Relaxed structures from a DFT study of interstitial H in amorphous In-Ga-Zn oxide (In:Ga:Zn = 1:3:2)

They can include metastable forms and reference structures, such as a clean host or a free molecule. Learned potentials proposed many of the starting structures, and made any amorphous part.

A periodic cell (Ga36HIn12O96Zn24, charge +1), relaxed in HSE06:
169
Lattice="12.9185 0 0 0 12.9185 0 0 0 12.9185" pbc="T T T"
O 2.471 2.269 0.035
O 10.733 11.812 0.244
Ga 10.306 4.83 0.273
O 2.114 5.161 0.391
Zn 4.791 8.816 0.474
O 6.648 3.163 0.627
Zn 6.48 1.316 0.674
Zn 7.369 6.332 0.74
O 4.728 10.924 0.659
O 7.155 12.362 0.652
Ga 11.063 1.758 0.888
O 1.319 7.896 0.926
O 11.357 3.578 1.178
O 11.492 8.132 1.247
O 0.606 10.83 1.166
In 2.675 11.347 1.171
O 12.553 0.789 1.443
O 5.499 5.587 1.421
O 9.128 5.637 1.368
O 8.602 9.836 1.379
In 9.027 12.075 1.401
Ga 12.111 11.932 1.45
Zn 1.447 1.596 1.648
O 9.71 1.139 1.948
Ga 5.773 11.988 1.884
Ga 5.62 3.895 2.018
Ga 0.005 7.356 2.099
O 2.558 0.148 2.317
O 4.643 8.377 2.321
Zn 10.294 9.238 2.288
In 2.26 4.755 2.429
O 7.247 7.371 2.369
O 5.967 0.825 2.575
O 0.973 3.171 2.679
O 3.959 3.367 2.718
Ga 12.246 3.979 2.786
O 0.083 5.672 2.758
Ga 5.356 6.788 2.82
Zn 7.173 9.209 2.782
O 2.587 10.223 2.93
O 11.435 10.839 2.889
Zn 8.927 6.492 3.123
Zn 2.813 8.214 3.174
O 6 10.752 3.188
O 3.233 6.251 3.421
Zn 0.618 10.294 3.414
O 8.727 11.68 3.422
O 6.689 3.661 3.513
O 0.601 8.338 3.55
Zn 9.994 1.769 3.835
O 9.875 8.098 3.78
Ga 6.702 1.831 3.953
O 11.018 3.531 4.078
Zn 4.224 10.326 4.083
Ga 2.411 12.709 4.121
Ga 10.342 11.582 4.23
Ga 3.734 2.628 4.412
O 5.907 6.348 4.517
O 11.101 0.246 4.616
Zn 7.274 11.238 4.612
O 0.805 11.892 4.608
O 8.792 5.357 4.75
O 2.344 1.479 4.843
O 8.291 1.611 4.761
O 7.385 9.202 4.916
O 3.899 12.018 4.874
Ga 7 4.904 4.954
Zn 12.912 7.318 5.048
O 3.909 8.668 5.002
O 5.305 1.903 5.202
Ga 9.168 8.816 5.288
Ga 10.433 4.735 5.413
Zn 3.265 5.702 5.353
O 3.093 3.84 5.623
Ga 12.596 12.904 5.648
O 9.979 10.481 5.655
O 11.666 6.065 5.883
In 5.764 8.076 5.881
O 1.534 6.576 6.089
O 6.746 12.245 6.104
Zn 4.776 0.109 6.195
O 12.698 8.838 6.385
Zn 8.036 0.826 6.509
O 12.757 1.528 6.544
O 6.249 4.297 6.49
In 1.842 2.417 6.718
In 2.702 8.162 6.683
O 4.186 6.712 6.803
O 9.449 7.966 6.87
O 10.35 3.85 7.032
Ga 5.452 2.754 7.117
O 2.331 10.121 7.134
O 9.761 0.305 7.202
Zn 0.302 5.499 7.198
O 6.906 6.925 7.192
O 3.886 1.613 7.329
O 12.477 11.759 7.302
O 5.496 9.646 7.399
Ga 0.526 10.162 7.388
In 11.381 7.838 7.629
Ga 6.433 11.22 7.62
In 10.129 11.253 7.621
In 10.863 1.967 7.65
O 6.847 1.707 7.825
O 0.814 3.82 7.844
In 5.476 5.737 8.064
O 4.887 12.222 8.14
Ga 8.274 7.488 8.199
O 8.094 11.025 8.36
O 4.88 3.853 8.622
Zn 10.559 5.007 8.609
O 10.767 9.561 8.636
In 3.883 10.394 8.624
O 1.643 1.39 8.73
O 12.189 6.313 8.71
Zn 0.189 0.073 8.78
Ga 3.399 0.613 8.845
O 9.148 6.156 9.136
O 3.054 8.324 9.051
O 0.395 9.448 9.143
O 12 1.574 9.37
O 9.301 2.205 9.4
Ga 0.412 2.923 9.41
H 3.787 7.714 9.395
O 2.616 11.887 9.439
Ga 7.571 1.647 9.511
O 7.706 8.308 9.749
O 5.159 6.992 9.835
O 11.536 4.004 9.976
Ga 11.727 10.179 10.082
Ga 8.474 11.511 10.096
O 10.294 11.638 10.053
Ga 1.553 8.468 10.179
Ga 4.873 3.146 10.279
O 7.334 0.029 10.381
O 3.918 1.563 10.365
Ga 6.036 8.561 10.437
O 5.195 10.217 10.364
O 12.801 11.789 10.499
Zn 12.703 5.537 10.646
Ga 10.415 2.765 10.729
O 6.681 2.856 10.664
O 1.111 3.914 10.787
Zn 8.381 6.686 10.8
Ga 1.655 11.455 10.931
O 1.202 6.918 11.047
Zn 11.214 12.691 11.406
O 4.132 4.282 11.483
O 1.865 9.733 11.513
Zn 5 6.058 11.636
O 11.85 9.09 11.574
O 7.836 10.656 11.559
In 5.968 11.715 11.709
O 7.026 5.629 11.832
O 10.927 1.549 11.996
Ga 7.455 3.844 12.024
O 9.302 3.801 11.961
Ga 2.398 3.856 12.047
Ga 3.418 0.993 12.087
O 11.414 5.956 12.199
O 9.184 7.808 12.195
O 3.868 7.455 12.343
O 6.432 8.441 12.337
O 2.346 12.438 12.29
Ga 10.979 7.712 12.43
O 5.074 0.485 12.553
Ga 2.197 6.869 12.624
Ga 8.101 9.213 12.626
Zn 0.406 9.363 12.857

A periodic cell (Ga36HIn12O96Zn24, charge +1), relaxed in r2SCAN:
169
Lattice="12.9185 0 0 0 12.9185 0 0 0 12.9185" pbc="T T T"
O 2.449 2.262 0.065
O 10.719 11.783 0.228
Ga 10.348 4.837 0.266
O 2.073 5.18 0.38
Zn 4.802 8.813 0.506
O 6.697 3.163 0.647
Zn 6.501 1.329 0.663
O 4.733 10.893 0.656
O 7.14 12.376 0.663
Zn 7.425 6.354 0.754
Ga 11.083 1.759 0.89
O 1.308 7.904 0.896
In 2.667 11.309 1.141
O 11.402 3.58 1.174
O 11.472 8.152 1.235
O 0.59 10.797 1.17
O 5.476 5.588 1.388
O 9.182 5.631 1.391
O 8.542 9.83 1.431
Ga 12.098 11.916 1.435
In 9.016 12.063 1.402
O 12.567 0.771 1.462
Zn 1.46 1.581 1.679
O 9.71 1.148 1.937
Ga 5.727 12.033 1.872
Ga 5.626 3.897 2.002
Ga 12.912 7.367 2.065
O 2.607 0.12 2.329
Zn 10.243 9.216 2.29
In 2.272 4.763 2.419
O 7.258 7.331 2.403
O 4.741 8.437 2.401
O 5.934 0.863 2.574
O 0.979 3.173 2.695
O 3.955 3.36 2.69
Ga 12.25 3.989 2.802
O 0.077 5.705 2.824
Ga 5.331 6.755 2.819
Zn 7.005 9.18 2.778
O 2.582 10.221 2.937
O 11.405 10.827 2.875
Zn 8.946 6.481 3.136
Zn 2.81 8.224 3.229
O 5.927 10.832 3.229
O 3.278 6.278 3.381
Zn 0.58 10.282 3.374
O 8.7 11.737 3.441
O 6.661 3.68 3.529
O 0.601 8.335 3.535
Zn 9.981 1.788 3.818
O 9.901 8.075 3.796
Ga 6.703 1.843 3.954
O 11.004 3.551 4.085
Zn 4.218 10.311 4.083
Ga 2.375 12.676 4.119
Ga 10.329 11.591 4.219
Ga 3.744 2.607 4.381
O 5.843 6.337 4.54
O 11.081 0.271 4.584
Zn 7.271 11.236 4.613
O 0.752 11.876 4.59
O 2.352 1.453 4.821
O 8.294 1.655 4.77
O 8.765 5.375 4.773
Zn 0.058 7.152 4.928
O 7.336 9.205 4.889
Ga 6.973 4.918 4.984
O 3.778 8.688 5.064
O 5.292 1.85 5.196
O 3.651 11.844 5.153
Zn 3.363 5.684 5.335
Ga 9.121 8.809 5.264
Ga 10.407 4.756 5.421
Ga 12.571 0.026 5.619
O 3.137 3.819 5.608
O 10.003 10.456 5.632
O 11.641 6.112 5.878
In 5.689 8.074 5.915
O 1.553 6.418 5.986
O 6.713 12.269 6.084
Zn 4.755 0.101 6.199
H 2.693 10.939 6.213
Zn 8.012 0.851 6.503
O 12.751 1.571 6.509
O 6.223 4.295 6.513
O 0.137 8.708 6.486
In 1.858 2.412 6.714
In 2.546 8.105 6.747
O 4.16 6.709 6.814
O 9.438 7.977 6.853
O 10.351 3.892 7.047
O 2.335 10.389 6.973
Ga 5.425 2.76 7.142
O 9.742 0.322 7.167
Zn 0.34 5.484 7.202
O 6.895 6.931 7.196
O 3.873 1.594 7.337
O 12.441 11.812 7.278
O 5.503 9.669 7.373
Ga 0.502 10.242 7.404
In 11.416 7.802 7.504
In 10.849 1.988 7.636
Ga 6.433 11.238 7.611
In 10.121 11.269 7.6
O 6.829 1.7 7.834
O 0.831 3.811 7.851
In 5.44 5.765 8.131
Ga 8.264 7.513 8.203
O 4.892 12.211 8.171
O 8.097 11.018 8.339
O 10.883 9.565 8.521
O 4.847 3.837 8.649
Zn 10.576 5.04 8.632
O 1.633 1.375 8.747
O 12.228 6.325 8.688
In 3.928 10.341 8.695
Zn 0.169 0.08 8.816
O 2.937 8.478 8.812
Ga 3.402 0.594 8.866
O 9.163 6.185 9.141
O 0.477 9.643 9.173
O 11.98 1.593 9.373
O 9.307 2.202 9.396
Ga 0.421 2.926 9.421
O 2.633 11.87 9.448
Ga 7.575 1.636 9.516
O 7.747 8.374 9.758
O 11.562 4.025 9.979
O 5.383 6.832 9.96
Ga 11.741 10.191 10.046
O 10.293 11.609 10.015
Ga 1.645 8.499 10.098
Ga 8.463 11.47 10.093
Ga 4.886 3.141 10.313
O 7.332 0.007 10.378
O 3.93 1.548 10.388
O 5.23 10.173 10.409
Ga 6.042 8.492 10.462
O 12.787 11.835 10.526
Zn 12.743 5.569 10.623
Ga 10.455 2.749 10.713
O 6.702 2.84 10.689
O 1.137 3.932 10.782
Zn 8.354 6.693 10.794
Ga 1.642 11.444 10.92
O 1.231 6.961 10.993
Zn 11.185 12.671 11.406
O 11.842 9.098 11.537
O 1.906 9.727 11.517
O 4.164 4.243 11.566
O 7.883 10.677 11.613
Zn 5.043 6.018 11.738
In 5.974 11.704 11.728
O 7.095 5.614 11.893
O 10.952 1.534 11.996
Ga 7.51 3.831 12.037
O 9.356 3.787 11.961
Ga 3.404 0.99 12.107
Ga 2.401 3.852 12.067
O 11.466 5.968 12.197
O 9.179 7.793 12.216
O 2.32 12.438 12.295
O 3.898 7.441 12.4
Ga 10.981 7.719 12.408
O 6.446 8.419 12.377
O 5.05 0.468 12.619
Ga 2.201 6.886 12.585
Ga 8.104 9.207 12.655
Zn 0.407 9.358 12.804

A periodic cell (Ga36HIn12O96Zn24, charge +1), relaxed in HSE06:
169
Lattice="12.9185 0 0 0 12.9185 0 0 0 12.9185" pbc="T T T"
O 2.458 2.25 0.042
O 10.732 11.8 0.237
Ga 10.342 4.832 0.278
O 2.106 5.175 0.369
Zn 4.804 8.795 0.505
Zn 6.46 1.32 0.682
O 6.672 3.157 0.654
O 4.727 10.907 0.68
O 7.147 12.369 0.672
Zn 7.42 6.339 0.763
Ga 11.089 1.753 0.883
O 1.307 7.89 0.871
O 11.391 3.571 1.177
O 11.49 8.137 1.238
O 0.607 10.806 1.159
In 2.675 11.328 1.168
O 5.501 5.593 1.425
O 9.179 5.634 1.395
O 8.583 9.837 1.406
Ga 12.114 11.918 1.436
In 9.027 12.073 1.391
O 12.572 0.77 1.45
Zn 1.465 1.584 1.669
O 9.721 1.139 1.929
Ga 5.756 11.997 1.885
Ga 5.622 3.902 2.021
Ga 0.015 7.351 2.063
O 2.593 0.122 2.348
Zn 10.281 9.221 2.284
In 2.264 4.769 2.408
O 7.261 7.366 2.388
O 4.676 8.403 2.382
O 5.93 0.828 2.584
O 0.992 3.169 2.689
O 3.954 3.366 2.702
O 0.1 5.673 2.747
Ga 12.262 3.977 2.792
Ga 5.367 6.782 2.83
Zn 7.131 9.209 2.796
O 11.427 10.834 2.878
O 2.585 10.232 2.952
Zn 8.942 6.487 3.143
Zn 2.817 8.209 3.239
O 5.958 10.797 3.232
O 3.248 6.252 3.422
Zn 0.59 10.277 3.383
O 8.716 11.702 3.415
O 6.667 3.665 3.532
O 0.621 8.324 3.522
Zn 9.974 1.787 3.814
O 9.882 8.099 3.792
Ga 6.683 1.834 3.955
O 11.019 3.542 4.076
Zn 4.232 10.308 4.08
Ga 2.369 12.671 4.136
Ga 10.335 11.589 4.213
Ga 3.719 2.623 4.392
O 5.915 6.352 4.529
O 11.075 0.264 4.589
Zn 7.292 11.245 4.621
O 0.747 11.881 4.603
O 2.36 1.441 4.845
O 8.277 1.617 4.751
O 8.789 5.352 4.763
O 7.367 9.212 4.91
Ga 6.996 4.904 4.979
Zn 0.029 7.308 5.03
O 3.863 8.681 5.073
O 5.274 1.863 5.189
O 3.638 11.827 5.162
Ga 9.152 8.823 5.284
Ga 10.438 4.745 5.416
Zn 3.272 5.697 5.359
Ga 12.559 0.024 5.627
O 3.057 3.83 5.591
O 9.959 10.496 5.643
O 11.673 6.082 5.873
In 5.755 8.06 5.904
O 1.547 6.589 6.103
O 6.701 12.265 6.085
Zn 4.739 0.105 6.189
H 2.647 10.875 6.197
O 12.717 8.836 6.363
Zn 8.018 0.844 6.502
O 12.744 1.565 6.515
O 6.242 4.281 6.503
In 1.838 2.416 6.714
O 4.215 6.666 6.798
In 2.732 8.13 6.8
O 9.429 7.974 6.864
O 2.278 10.315 6.936
O 10.353 3.875 7.04
Ga 5.45 2.751 7.148
O 9.748 0.329 7.183
Zn 0.311 5.508 7.201
O 6.908 6.927 7.211
O 3.887 1.607 7.334
Ga 0.444 10.207 7.345
O 12.432 11.809 7.28
O 5.489 9.661 7.388
In 10.85 1.987 7.647
In 11.367 7.829 7.585
Ga 6.422 11.233 7.604
In 10.11 11.277 7.609
O 6.846 1.696 7.842
O 0.827 3.828 7.843
In 5.476 5.747 8.127
Ga 8.264 7.518 8.221
O 4.883 12.206 8.17
O 8.084 11.043 8.342
O 4.888 3.835 8.649
Zn 10.554 5.026 8.626
O 10.786 9.575 8.584
O 1.639 1.382 8.718
O 12.19 6.332 8.696
In 3.948 10.365 8.741
Zn 0.174 0.083 8.793
Ga 3.397 0.606 8.85
O 2.968 8.517 8.849
O 9.153 6.185 9.147
O 0.408 9.543 9.095
O 11.996 1.597 9.359
O 9.309 2.207 9.41
Ga 0.413 2.941 9.407
O 2.619 11.875 9.43
Ga 7.582 1.636 9.526
O 7.743 8.377 9.766
O 5.402 6.837 9.937
O 11.549 4.02 9.977
Ga 11.728 10.186 10.049
O 10.29 11.633 10.027
Ga 1.614 8.493 10.072
Ga 8.468 11.481 10.092
Ga 4.891 3.13 10.305
O 7.34 0.011 10.386
O 3.92 1.55 10.373
O 5.242 10.182 10.431
Ga 6.044 8.495 10.468
O 12.794 11.808 10.497
Zn 12.728 5.564 10.631
O 6.701 2.834 10.696
Ga 10.444 2.761 10.728
O 1.126 3.921 10.783
Zn 8.351 6.693 10.804
Ga 1.647 11.453 10.916
O 1.237 6.953 10.974
Zn 11.199 12.676 11.402
O 4.153 4.239 11.534
O 11.842 9.097 11.542
O 1.873 9.726 11.466
O 7.887 10.68 11.607
Zn 5.033 6.014 11.695
In 5.997 11.707 11.735
O 7.088 5.604 11.895
O 10.965 1.54 11.99
O 9.343 3.779 11.982
Ga 3.411 0.979 12.089
Ga 2.4 3.844 12.055
Ga 7.497 3.823 12.051
O 11.446 5.963 12.199
O 9.188 7.8 12.211
O 2.342 12.421 12.292
O 3.899 7.436 12.372
Ga 10.986 7.717 12.415
O 6.452 8.433 12.376
O 5.063 0.465 12.573
Ga 2.207 6.88 12.565
Ga 8.114 9.209 12.642
Zn 0.419 9.357 12.801

A periodic cell (Ga36HIn12O96Zn24, charge +1), relaxed in r2SCAN:
169
Lattice="12.9185 0 0 0 12.9185 0 0 0 12.9185" pbc="T T T"
O 2.498 2.318 0.06
Ga 10.28 4.876 0.283
O 10.732 11.812 0.25
O 2.136 5.196 0.388
Zn 4.862 8.812 0.508
O 6.63 3.152 0.615
Zn 6.511 1.298 0.681
O 4.736 10.897 0.68
O 7.164 12.333 0.667
Zn 7.293 6.521 0.773
Ga 11.028 1.775 0.917
O 1.413 7.906 1.012
O 0.605 10.835 1.145
O 11.306 3.601 1.203
O 11.541 8.164 1.204
In 2.678 11.335 1.18
O 9.085 5.751 1.322
O 5.47 5.612 1.437
O 8.687 9.829 1.425
In 9.037 12.06 1.447
O 12.535 0.808 1.456
Ga 12.117 11.939 1.452
Zn 1.437 1.597 1.639
Ga 5.789 11.96 1.92
O 9.677 1.147 1.982
Ga 5.631 3.908 2.011
Ga 12.906 7.334 2.092
O 2.536 0.152 2.309
Zn 10.359 9.224 2.311
In 2.259 4.745 2.428
O 4.579 8.377 2.376
O 5.962 0.799 2.579
O 7.21 7.31 2.615
O 0.964 3.156 2.683
O 3.969 3.372 2.726
Zn 7.213 9.173 2.738
Ga 12.234 3.967 2.797
O 0.083 5.657 2.752
Ga 5.29 6.772 2.891
Zn 2.668 8.189 2.92
O 2.547 10.202 2.947
O 11.455 10.847 2.915
Zn 8.944 6.471 3.142
O 6.049 10.681 3.184
O 3.192 6.29 3.417
O 6.721 3.606 3.485
O 0.555 8.343 3.538
Zn 0.584 10.297 3.468
O 8.715 11.688 3.482
O 9.945 8.064 3.787
Zn 9.983 1.762 3.869
Ga 6.705 1.783 3.957
Zn 4.234 10.217 4.023
O 11.015 3.507 4.099
Ga 2.418 12.686 4.112
Ga 10.343 11.573 4.266
Ga 3.734 2.615 4.411
O 11.097 0.251 4.625
O 5.793 6.187 4.58
O 0.808 11.888 4.644
Zn 7.277 11.151 4.653
O 2.349 1.457 4.847
O 8.282 1.582 4.802
O 8.806 5.337 4.759
O 3.957 11.984 4.751
Ga 7.026 4.826 4.926
O 7.431 9.156 5.018
Zn 0.003 7.341 5.061
O 5.297 1.85 5.206
O 4.059 8.734 5.187
Zn 3.26 5.725 5.341
Ga 9.233 8.771 5.305
Ga 10.46 4.735 5.43
O 3.101 3.846 5.62
Ga 12.591 0.003 5.661
O 10 10.455 5.689
O 11.727 6.035 5.871
In 5.839 7.972 5.886
O 1.555 6.624 6.104
O 6.701 12.151 6.137
Zn 4.713 0.017 6.176
O 12.675 8.896 6.346
Zn 8.011 0.748 6.517
O 12.74 1.556 6.544
O 6.346 4.152 6.483
In 1.821 2.436 6.71
O 4.211 6.645 6.824
In 2.76 8.172 6.79
O 9.554 7.86 6.853
O 2.334 10.225 7.044
Ga 5.463 2.63 7.099
O 10.349 3.867 7.057
O 9.742 0.289 7.205
Zn 0.331 5.515 7.181
O 6.976 6.824 7.196
O 3.86 1.539 7.312
Ga 0.545 10.21 7.342
O 12.448 11.787 7.323
In 10.834 1.965 7.666
In 11.474 7.89 7.7
Ga 6.41 11.224 7.715
In 10.122 11.246 7.66
O 5.634 9.476 7.799
O 6.824 1.582 7.86
O 0.804 3.843 7.852
In 5.528 5.565 7.932
O 4.82 12.143 8.116
Ga 8.393 7.366 8.17
O 8.077 11.032 8.425
O 4.864 3.75 8.587
Zn 10.622 5.013 8.623
O 1.61 1.445 8.748
O 12.238 6.312 8.741
O 10.686 9.536 8.706
In 3.718 10.42 8.693
Zn 0.182 0.085 8.806
Ga 3.341 0.662 8.875
O 3.016 8.386 8.99
O 0.352 9.467 9.099
O 9.177 6.085 9.212
O 11.98 1.576 9.396
O 9.295 2.206 9.41
Ga 0.389 2.951 9.427
Ga 7.573 1.619 9.542
H 4.211 7.321 9.515
O 2.526 11.965 9.469
Ga 6.01 8.778 9.581
O 5.153 7.025 9.693
O 7.721 8.258 9.66
O 11.564 4.009 10.01
Ga 1.573 8.493 10.129
Ga 11.721 10.195 10.094
O 10.288 11.657 10.082
Ga 8.475 11.504 10.169
Ga 4.888 3.16 10.297
O 3.92 1.579 10.39
O 5.153 10.213 10.386
O 7.335 0.021 10.455
O 12.775 11.812 10.527
Ga 10.406 2.783 10.745
O 6.692 2.86 10.665
Zn 12.742 5.555 10.676
O 1.139 3.948 10.786
Zn 8.326 6.713 10.827
Ga 1.615 11.49 10.991
O 1.195 6.977 11.081
O 4.159 4.361 11.45
Zn 11.209 12.718 11.429
O 1.872 9.753 11.502
O 11.913 9.097 11.563
O 7.771 10.568 11.557
Zn 5.086 6.139 11.728
O 6.995 5.633 11.802
In 5.942 11.674 11.752
O 10.896 1.565 12.022
O 9.297 3.831 11.966
Ga 2.435 3.896 12.039
Ga 7.449 3.867 12.034
Ga 3.429 1.018 12.124
O 9.258 7.878 12.071
O 11.463 5.952 12.23
O 3.909 7.506 12.317
O 2.333 12.477 12.327
Ga 11.02 7.717 12.384
O 5.074 0.476 12.589
Ga 2.241 6.905 12.618
Ga 8.136 9.189 12.674
O 6.607 8.232 12.842
Zn 0.436 9.346 12.869

A periodic cell (Ga36HIn12O96Zn24, charge +1), relaxed in HSE06:
169
Lattice="12.9185 0 0 0 12.9185 0 0 0 12.9185" pbc="T T T"
O 2.506 2.308 0.037
Ga 10.274 4.875 0.287
O 10.731 11.83 0.267
O 2.15 5.187 0.379
Zn 4.861 8.802 0.517
O 6.616 3.147 0.617
Zn 6.482 1.289 0.685
O 4.729 10.908 0.698
O 7.167 12.325 0.675
Zn 7.292 6.524 0.78
Ga 11.028 1.772 0.91
O 1.405 7.892 1.003
O 0.611 10.846 1.134
O 11.296 3.597 1.203
O 11.54 8.154 1.204
In 2.678 11.35 1.191
O 9.09 5.759 1.323
O 12.534 0.808 1.444
O 8.705 9.835 1.416
O 5.485 5.61 1.46
Ga 12.122 11.941 1.455
In 9.038 12.064 1.451
Zn 1.436 1.6 1.623
Ga 5.804 11.94 1.927
O 9.687 1.138 1.976
Ga 5.63 3.907 2.018
Ga 12.903 7.329 2.091
O 2.521 0.152 2.316
Zn 10.372 9.226 2.314
In 2.258 4.744 2.414
O 4.568 8.358 2.381
O 5.964 0.781 2.581
O 7.214 7.319 2.625
O 0.968 3.163 2.667
O 3.969 3.379 2.736
O 0.079 5.647 2.719
Zn 7.253 9.182 2.738
Ga 12.237 3.962 2.788
Ga 5.312 6.778 2.896
Zn 2.659 8.172 2.893
O 2.548 10.189 2.932
O 11.467 10.851 2.917
Zn 8.943 6.473 3.15
O 6.058 10.669 3.191
O 3.165 6.276 3.422
O 6.719 3.598 3.486
O 0.543 8.336 3.535
Zn 0.596 10.294 3.469
O 8.729 11.664 3.475
O 9.928 8.08 3.794
Zn 9.983 1.75 3.866
Ga 6.696 1.778 3.955
Zn 4.223 10.215 4.026
O 11.022 3.497 4.088
Ga 2.414 12.7 4.117
Ga 10.35 11.562 4.266
Ga 3.73 2.628 4.422
O 11.096 0.236 4.637
O 5.813 6.19 4.577
O 0.811 11.895 4.643
Zn 7.286 11.141 4.662
O 8.273 1.563 4.789
O 8.812 5.316 4.756
O 3.943 11.985 4.75
O 2.354 1.464 4.857
Ga 7.031 4.818 4.922
O 7.442 9.153 5.044
Zn 0.002 7.358 5.083
O 5.294 1.858 5.202
O 4.085 8.75 5.22
Zn 3.214 5.73 5.348
Ga 9.241 8.773 5.325
Ga 10.469 4.715 5.422
O 3.076 3.848 5.622
O 9.995 10.463 5.698
Ga 12.593 12.917 5.666
O 11.739 6.005 5.843
In 5.851 7.963 5.872
O 1.551 6.661 6.139
O 6.705 12.15 6.142
Zn 4.717 0.021 6.166
O 12.636 8.906 6.358
Zn 8.017 0.752 6.518
O 12.743 1.551 6.543
O 6.344 4.152 6.475
In 1.817 2.437 6.711
O 4.21 6.637 6.814
In 2.792 8.177 6.807
O 9.56 7.86 6.872
O 10.356 3.85 7.05
Ga 5.475 2.629 7.105
O 2.325 10.207 7.065
O 9.751 0.296 7.22
Zn 0.311 5.515 7.179
O 6.962 6.832 7.201
O 3.873 1.549 7.31
Ga 0.537 10.2 7.349
O 12.46 11.785 7.322
In 10.845 1.963 7.671
In 11.468 7.915 7.731
Ga 6.408 11.232 7.719
In 10.115 11.257 7.659
O 0.808 3.845 7.848
O 5.632 9.493 7.809
O 6.837 1.591 7.866
In 5.522 5.563 7.91
O 4.814 12.144 8.11
Ga 8.383 7.355 8.169
O 8.077 11.052 8.428
O 4.893 3.759 8.588
Zn 10.599 5.005 8.62
O 1.622 1.445 8.728
O 12.204 6.316 8.73
O 10.692 9.568 8.705
In 3.723 10.43 8.697
Zn 0.191 0.089 8.8
Ga 3.348 0.664 8.863
O 3.025 8.402 8.996
O 0.34 9.448 9.1
O 9.142 6.065 9.207
O 11.995 1.583 9.381
O 9.297 2.207 9.421
Ga 0.391 2.955 9.417
H 4.216 7.335 9.504
O 2.537 11.969 9.475
Ga 7.578 1.623 9.55
O 7.712 8.256 9.649
Ga 6.007 8.786 9.57
O 5.15 7.034 9.68
O 11.553 4.006 10.005
Ga 1.576 8.493 10.124
Ga 11.722 10.204 10.104
O 10.286 11.655 10.102
Ga 8.477 11.51 10.172
Ga 4.891 3.158 10.289
O 3.916 1.584 10.378
O 5.164 10.225 10.384
O 7.341 0.024 10.456
O 12.782 11.812 10.524
O 6.689 2.859 10.671
Zn 12.731 5.551 10.677
Ga 10.396 2.795 10.753
O 1.129 3.941 10.786
Zn 8.317 6.72 10.825
Ga 1.619 11.49 10.989
O 1.201 6.975 11.072
O 4.148 4.358 11.427
Zn 11.208 12.72 11.436
O 1.862 9.754 11.49
O 11.906 9.101 11.568
O 7.77 10.573 11.555
Zn 5.075 6.136 11.694
O 6.989 5.632 11.807
In 5.951 11.669 11.753
O 10.901 1.574 12.017
O 9.285 3.83 11.979
Ga 2.433 3.889 12.028
Ga 7.438 3.868 12.042
Ga 3.435 1.008 12.105
O 9.258 7.889 12.062
O 11.444 5.956 12.226
O 3.906 7.494 12.324
O 2.348 12.467 12.325
Ga 11.013 7.721 12.387
O 5.082 0.467 12.553
Ga 2.238 6.897 12.612
Ga 8.142 9.197 12.672
O 6.619 8.247 12.87
Zn 0.441 9.347 12.867
